Relaxed structures from a DFT study of C2H2 adsorbed on hydroxylated monoclinic ZrO2(-111), with 4.5 bridging OH per nm²

They can include metastable forms and reference structures, such as a clean host or a free molecule. Learned potentials proposed many of the starting structures, and made any amorphous part.

A slab (C2H14O78Zr36), relaxed in r2SCAN+rVV10 with the first 45 atoms held:
130
Lattice="11.9703 0 0 -4.9808 11.1149 0 0 0 31" pbc="T T F"
H 0.136 2.003 5.001
H 6.455 5.707 5.001
H 0.808 9.414 5
H 7.439 2.711 5.131
H 1.79 6.416 5.131
H -3.862 10.115 5.135
O -0.314 2.757 5.399
O 6.005 6.461 5.4
O 0.357 10.167 5.4
O 7.946 3.331 5.665
O 2.297 7.037 5.664
O -3.355 10.739 5.665
O 10.665 0.424 6.316
O 5.014 4.129 6.315
O -0.636 7.834 6.316
O 4.149 0.677 6.63
O 8.146 0.699 6.563
Zr 9.684 2.355 6.648
O -1.501 4.382 6.631
O 2.496 4.404 6.561
Zr 4.033 6.059 6.648
O -3.155 8.109 6.562
O 4.819 8.087 6.63
Zr -1.617 9.764 6.647
Zr 3.741 2.632 7.046
Zr -1.91 6.337 7.046
Zr 4.411 10.042 7.046
Zr 6.226 0.108 7.101
Zr 0.575 3.813 7.1
Zr 6.894 7.518 7.101
O 1.75 2.014 7.175
O 8.07 5.719 7.178
O 2.42 9.424 7.178
Zr 0.501 0.4 7.405
Zr 6.821 4.106 7.405
Zr 1.17 7.811 7.405
O 5.89 2.14 7.743
O 0.24 5.845 7.743
O 6.559 9.55 7.743
O -0.659 2.231 8.026
O 5.661 5.936 8.027
O 0.011 9.641 8.027
O 8.57 3.07 8.241
O 2.919 6.775 8.241
O -2.731 10.48 8.24
O 3.799 3.029 8.975
O -1.858 6.707 8.993
O 4.471 10.432 8.987
O 6.681 0.182 9.305
O 1.026 3.906 9.311
O 7.358 7.596 9.328
O 0.239 0.312 9.542
O 6.567 4.029 9.545
O 0.912 7.727 9.543
Zr 5.564 2.028 9.835
Zr -0.093 5.739 9.844
Zr 6.228 9.442 9.853
O 4.247 0.459 10.006
O -1.405 4.167 10.047
O 4.918 7.876 10.007
Zr -0.276 2.335 10.158
Zr 6.044 6.04 10.184
Zr 0.386 9.748 10.167
Zr 8.615 3.545 10.284
Zr 2.973 7.271 10.255
Zr -2.679 10.962 10.253
O 9.755 1.729 10.446
O 4.097 5.44 10.428
O -1.564 9.13 10.413
Zr 8.421 0.164 10.576
Zr 2.774 3.872 10.565
Zr -2.879 7.564 10.597
O 1.785 1.876 10.855
O 8.111 5.558 10.922
O 2.45 9.293 10.883
O 7.304 1.989 11.056
O 1.656 5.712 11.104
O -4 9.404 11.114
O 4.511 2.873 11.407
O -1.099 6.601 11.447
O 5.206 10.299 11.448
O -0.196 2.831 12.192
O 6.108 6.572 12.202
O 0.441 10.221 12.193
O 3.35 7.385 12.392
O -2.3 11.072 12.386
O 9.004 3.622 12.515
O 8.114 0.071 12.686
O 2.453 3.763 12.668
O -3.205 7.464 12.699
Zr 1.563 1.77 13.002
Zr 2.193 9.205 13.024
O 6.56 3.882 13.123
Zr 7.842 5.472 13.065
O 0.255 0.192 13.216
Zr 4.587 3.269 13.339
Zr 2.161 5.81 13.307
O 0.952 7.598 13.289
Zr -3.551 9.503 13.325
Zr 7.722 2.065 13.371
Zr -1.051 7.001 13.382
Zr 5.258 10.71 13.39
O 5.772 1.47 13.737
Zr -1.2 3.648 13.756
O 0.216 5.212 13.825
O 4.194 5.238 13.767
Zr 4.985 7.282 13.786
O -1.47 8.939 13.806
Zr -0.683 10.969 13.778
O 6.497 8.94 13.873
O 9.777 1.538 14.01
O 3.317 1.777 14.121
O -2.3 5.48 14.121
O 3.994 9.2 14.114
O 0.482 2.549 14.706
O 6.688 6.275 14.754
O 1.07 10.011 14.761
O 3.036 6.859 15.027
O -2.677 10.57 15.017
H 1.579 10.623 15.304
H 1.851 0.208 15.414
H 0.933 3.003 15.422
H 7.195 6.73 15.431
H 2.58 7.609 15.426
H 10.038 2.227 15.544
C 7.728 2.98 15.515
O 10.089 3.139 15.946
H 6.773 3.343 15.906
C 8.74 3.458 16.232
H 8.705 4.13 17.085

A slab (C2H14O78Zr36), relaxed in r2SCAN+rVV10 with the first 45 atoms held:
130
Lattice="11.9703 0 0 -4.9808 11.1149 0 0 0 31" pbc="T T F"
H 0.136 2.003 5.001
H 6.455 5.707 5.001
H 0.808 9.414 5
H 7.439 2.711 5.131
H 1.79 6.416 5.131
H -3.862 10.115 5.135
O -0.314 2.757 5.399
O 6.005 6.461 5.4
O 0.357 10.167 5.4
O 7.946 3.331 5.665
O 2.297 7.037 5.664
O -3.355 10.739 5.665
O 10.665 0.424 6.316
O 5.014 4.129 6.315
O -0.636 7.834 6.316
O 4.149 0.677 6.63
O 8.146 0.699 6.563
Zr 9.684 2.355 6.648
O -1.501 4.382 6.631
O 2.496 4.404 6.561
Zr 4.033 6.059 6.648
O -3.155 8.109 6.562
O 4.819 8.087 6.63
Zr -1.617 9.764 6.647
Zr 3.741 2.632 7.046
Zr -1.91 6.337 7.046
Zr 4.411 10.042 7.046
Zr 6.226 0.108 7.101
Zr 0.575 3.813 7.1
Zr 6.894 7.518 7.101
O 1.75 2.014 7.175
O 8.07 5.719 7.178
O 2.42 9.424 7.178
Zr 0.501 0.4 7.405
Zr 6.821 4.106 7.405
Zr 1.17 7.811 7.405
O 5.89 2.14 7.743
O 0.24 5.845 7.743
O 6.559 9.55 7.743
O -0.659 2.231 8.026
O 5.661 5.936 8.027
O 0.011 9.641 8.027
O 8.57 3.07 8.241
O 2.919 6.775 8.241
O -2.731 10.48 8.24
O 3.81 3.051 8.963
O -1.86 6.718 8.993
O 4.473 10.412 8.991
O 6.68 0.19 9.306
O 1.02 3.91 9.306
O 7.358 7.593 9.334
O 0.234 0.306 9.543
O 6.571 4.025 9.548
O 0.916 7.741 9.54
Zr 5.555 2.031 9.829
Zr -0.095 5.753 9.838
Zr 6.233 9.428 9.851
O 4.234 0.455 9.968
O -1.397 4.176 10.048
O 4.923 7.866 10.015
Zr -0.283 2.338 10.161
Zr 6.056 6.023 10.22
Zr 0.375 9.756 10.159
Zr -2.686 10.962 10.247
Zr 8.623 3.572 10.298
Zr 2.978 7.276 10.253
O 9.75 1.729 10.423
O -1.567 9.137 10.435
Zr 2.761 3.873 10.543
O 4.104 5.432 10.46
Zr 8.433 0.169 10.565
Zr -2.896 7.553 10.616
O 1.772 1.88 10.843
O 8.132 5.568 10.942
O 2.445 9.307 10.893
O 7.303 1.98 11.065
O 1.655 5.73 11.09
O -4.012 9.407 11.132
O 4.424 2.778 11.382
O -1.096 6.624 11.437
O 5.222 10.295 11.459
O -0.219 2.766 12.21
O 6.132 6.615 12.216
O 0.454 10.314 12.183
O 3.36 7.395 12.389
O -2.363 11.07 12.391
O 9.077 3.586 12.489
O 2.456 3.793 12.646
O 8.176 0.145 12.672
O 6.465 3.91 12.702
O -3.208 7.474 12.726
Zr 1.546 1.783 12.992
Zr 2.183 9.249 13.015
Zr 7.819 5.414 13.157
Zr 7.625 2.169 13.253
Zr 4.563 3.304 13.284
Zr 2.183 5.841 13.294
O 0.964 7.665 13.268
Zr -3.546 9.507 13.338
O 0.223 0.219 13.4
Zr -1.057 7.056 13.357
Zr 5.261 10.636 13.405
O 5.797 1.574 13.818
Zr -1.113 3.801 13.789
O 4.205 5.241 13.783
O 0.234 5.321 13.774
Zr 4.99 7.278 13.777
O 6.461 8.928 13.817
O -1.462 8.993 13.77
Zr -0.698 10.996 13.773
O 3.337 1.766 14.064
O -2.26 5.537 14.107
O 3.967 9.204 14.126
O 9.455 1.333 14.446
O 0.674 2.774 14.643
O 1.062 10.075 14.749
O 7.697 3.708 14.777
O 6.654 6.296 14.78
O 3.031 6.859 15.025
O -2.631 10.569 15.038
H 1.576 10.688 15.284
H 1.901 0.204 15.441
H 8.437 3.663 15.409
H 6.549 5.581 15.418
H 2.575 7.614 15.413
H 0.498 2.41 15.513
C 9.804 1.759 15.725
C 10.282 2.989 15.886
H 9.595 1.004 16.489
H -1.445 3.297 16.903

A slab (C2H14O78Zr36), relaxed in r2SCAN+rVV10 with the first 45 atoms held:
130
Lattice="11.9703 0 0 -4.9808 11.1149 0 0 0 31" pbc="T T F"
H 0.136 2.003 5.001
H 6.455 5.707 5.001
H 0.808 9.414 5
H 7.439 2.711 5.131
H 1.79 6.416 5.131
H -3.862 10.115 5.135
O -0.314 2.757 5.399
O 6.005 6.461 5.4
O 0.357 10.167 5.4
O 7.946 3.331 5.665
O 2.297 7.037 5.664
O -3.355 10.739 5.665
O 10.665 0.424 6.316
O 5.014 4.129 6.315
O -0.636 7.834 6.316
O 4.149 0.677 6.63
O 8.146 0.699 6.563
Zr 9.684 2.355 6.648
O -1.501 4.382 6.631
O 2.496 4.404 6.561
Zr 4.033 6.059 6.648
O -3.155 8.109 6.562
O 4.819 8.087 6.63
Zr -1.617 9.764 6.647
Zr 3.741 2.632 7.046
Zr -1.91 6.337 7.046
Zr 4.411 10.042 7.046
Zr 6.226 0.108 7.101
Zr 0.575 3.813 7.1
Zr 6.894 7.518 7.101
O 1.75 2.014 7.175
O 8.07 5.719 7.178
O 2.42 9.424 7.178
Zr 0.501 0.4 7.405
Zr 6.821 4.106 7.405
Zr 1.17 7.811 7.405
O 5.89 2.14 7.743
O 0.24 5.845 7.743
O 6.559 9.55 7.743
O -0.659 2.231 8.026
O 5.661 5.936 8.027
O 0.011 9.641 8.027
O 8.57 3.07 8.241
O 2.919 6.775 8.241
O -2.731 10.48 8.24
O 3.798 3.009 8.989
O -1.853 6.722 8.986
O 4.466 10.425 8.995
O 6.692 0.198 9.326
O 1.036 3.898 9.313
O 7.35 7.61 9.318
O 0.241 0.315 9.546
O 6.562 4.017 9.545
O 0.911 7.725 9.546
Zr 5.565 2.028 9.844
Zr -0.089 5.734 9.843
Zr 6.222 9.446 9.858
O 4.248 0.464 10.009
O -1.406 4.171 10.002
O 4.912 7.873 10.013
Zr -0.281 2.338 10.164
Zr 6.035 6.046 10.164
Zr 0.389 9.752 10.171
Zr 8.621 3.561 10.257
Zr 2.966 7.258 10.261
Zr -2.68 10.966 10.261
O 9.743 1.73 10.421
O 4.09 5.427 10.415
O -1.557 9.136 10.421
Zr 8.439 0.153 10.605
Zr 2.774 3.861 10.585
Zr -2.878 7.571 10.579
O 1.781 1.872 10.882
O 8.091 5.587 10.875
O 2.446 9.283 10.889
O 7.308 1.996 11.121
O 1.647 5.692 11.108
O -3.998 9.406 11.109
O 4.548 2.883 11.443
O -1.116 6.581 11.44
O 5.208 10.286 11.47
O -0.204 2.866 12.176
O 6.091 6.537 12.192
O 0.438 10.246 12.197
O 8.983 3.691 12.391
O 3.334 7.345 12.389
O -2.301 11.074 12.395
O 8.082 0.041 12.714
O 2.449 3.751 12.691
O -3.205 7.462 12.685
Zr 1.528 1.778 13.021
Zr 7.842 5.495 13.018
Zr 2.195 9.182 13.023
O 0.264 0.18 13.235
Zr 7.766 2.09 13.306
O 6.595 3.885 13.289
Zr 2.113 5.785 13.324
O 0.932 7.584 13.252
Zr -3.541 9.498 13.321
Zr 4.602 3.256 13.383
Zr -1.056 6.973 13.376
Zr 5.269 10.68 13.437
O 9.844 1.556 13.678
Zr -1.337 3.568 13.749
O 4.189 5.216 13.8
Zr 4.964 7.234 13.778
O -1.466 8.929 13.803
Zr -0.68 10.949 13.787
O 5.843 1.491 13.866
O 0.185 5.201 13.859
O 6.526 8.89 13.88
O 3.322 1.761 14.12
O -2.334 5.474 14.121
O 3.993 9.137 14.09
O 0.372 2.563 14.752
O 6.711 6.274 14.767
O 1.061 9.966 14.764
O 2.986 6.833 15.031
O -2.682 10.546 15.032
O 8.699 3.091 15.059
H 7.233 6.926 15.246
H 0.88 3.166 15.304
H 1.576 10.589 15.288
H 1.83 0.174 15.431
H 2.531 7.586 15.426
H 8.25 3.836 15.475
H 9.651 1.465 16.182
C 10.127 0.51 16.285
C 5.684 10.551 16.365
H 6.163 9.607 16.456

A slab (C2H14O78Zr36), relaxed in r2SCAN+rVV10 with the first 45 atoms held:
130
Lattice="11.9703 0 0 -4.9808 11.1149 0 0 0 31" pbc="T T F"
H 0.136 2.003 5.001
H 6.455 5.707 5.001
H 0.808 9.414 5
H 7.439 2.711 5.131
H 1.79 6.416 5.131
H -3.862 10.115 5.135
O -0.314 2.757 5.399
O 6.005 6.461 5.4
O 0.357 10.167 5.4
O 7.946 3.331 5.665
O 2.297 7.037 5.664
O -3.355 10.739 5.665
O 10.665 0.424 6.316
O 5.014 4.129 6.315
O -0.636 7.834 6.316
O 4.149 0.677 6.63
O 8.146 0.699 6.563
Zr 9.684 2.355 6.648
O -1.501 4.382 6.631
O 2.496 4.404 6.561
Zr 4.033 6.059 6.648
O -3.155 8.109 6.562
O 4.819 8.087 6.63
Zr -1.617 9.764 6.647
Zr 3.741 2.632 7.046
Zr -1.91 6.337 7.046
Zr 4.411 10.042 7.046
Zr 6.226 0.108 7.101
Zr 0.575 3.813 7.1
Zr 6.894 7.518 7.101
O 1.75 2.014 7.175
O 8.07 5.719 7.178
O 2.42 9.424 7.178
Zr 0.501 0.4 7.405
Zr 6.821 4.106 7.405
Zr 1.17 7.811 7.405
O 5.89 2.14 7.743
O 0.24 5.845 7.743
O 6.559 9.55 7.743
O -0.659 2.231 8.026
O 5.661 5.936 8.027
O 0.011 9.641 8.027
O 8.57 3.07 8.241
O 2.919 6.775 8.241
O -2.731 10.48 8.24
O 3.798 3.009 8.989
O -1.853 6.72 8.986
O 4.465 10.423 8.995
O 6.691 0.196 9.325
O 1.037 3.898 9.314
O 7.351 7.611 9.319
O 0.242 0.316 9.546
O 6.56 4.016 9.545
O 0.912 7.725 9.546
Zr 5.566 2.027 9.845
Zr -0.088 5.734 9.842
Zr 6.222 9.447 9.859
O 4.248 0.463 10.01
O -1.405 4.17 10.006
O 4.913 7.874 10.017
Zr -0.283 2.34 10.167
Zr 6.037 6.045 10.162
Zr 0.389 9.752 10.17
Zr 8.619 3.558 10.257
Zr 2.967 7.258 10.261
Zr -2.68 10.964 10.259
O 9.743 1.73 10.418
O 4.09 5.427 10.414
O -1.558 9.136 10.418
Zr 8.439 0.155 10.607
Zr 2.775 3.861 10.584
Zr -2.879 7.571 10.581
O 1.78 1.871 10.883
O 8.093 5.584 10.873
O 2.447 9.283 10.89
O 7.308 1.992 11.121
O 1.649 5.694 11.11
O -3.998 9.409 11.112
O 4.542 2.878 11.442
O -1.113 6.583 11.438
O 5.215 10.297 11.469
O -0.21 2.848 12.187
O 6.09 6.526 12.189
O 0.438 10.243 12.196
O 8.988 3.684 12.385
O 3.336 7.349 12.391
O -2.312 11.073 12.395
O 8.088 0.041 12.718
O 2.446 3.749 12.692
O -3.208 7.457 12.682
Zr 1.527 1.775 13.015
Zr 7.842 5.49 13.017
Zr 2.19 9.184 13.022
O 0.268 0.182 13.291
Zr 7.766 2.089 13.322
O 6.59 3.881 13.266
Zr 2.115 5.783 13.326
O 0.935 7.583 13.263
Zr -3.542 9.493 13.325
Zr 4.601 3.254 13.381
Zr -1.054 6.968 13.374
Zr 5.263 10.669 13.442
O 9.847 1.549 13.717
Zr -1.358 3.562 13.758
O 4.189 5.214 13.798
Zr 4.97 7.233 13.769
O -1.464 8.923 13.785
O 6.511 8.873 13.824
Zr -0.684 10.947 13.788
O 5.841 1.49 13.873
O 0.189 5.192 13.864
O 3.317 1.759 14.118
O -2.333 5.477 14.117
O 3.982 9.138 14.108
O 0.378 2.576 14.784
O 6.709 6.267 14.763
O 1.059 9.973 14.769
O 8.678 3.13 15.027
O 2.981 6.824 15.039
O -2.637 10.535 15.033
H 0.886 3.248 15.252
H 7.222 6.903 15.273
H 1.566 10.628 15.262
H 1.896 0.169 15.442
H 8.23 3.878 15.439
H 2.502 7.573 15.413
H 11.422 1.159 15.928
C 10.868 0.274 16.187
C 5.26 10.394 16.439
H 4.699 9.523 16.677
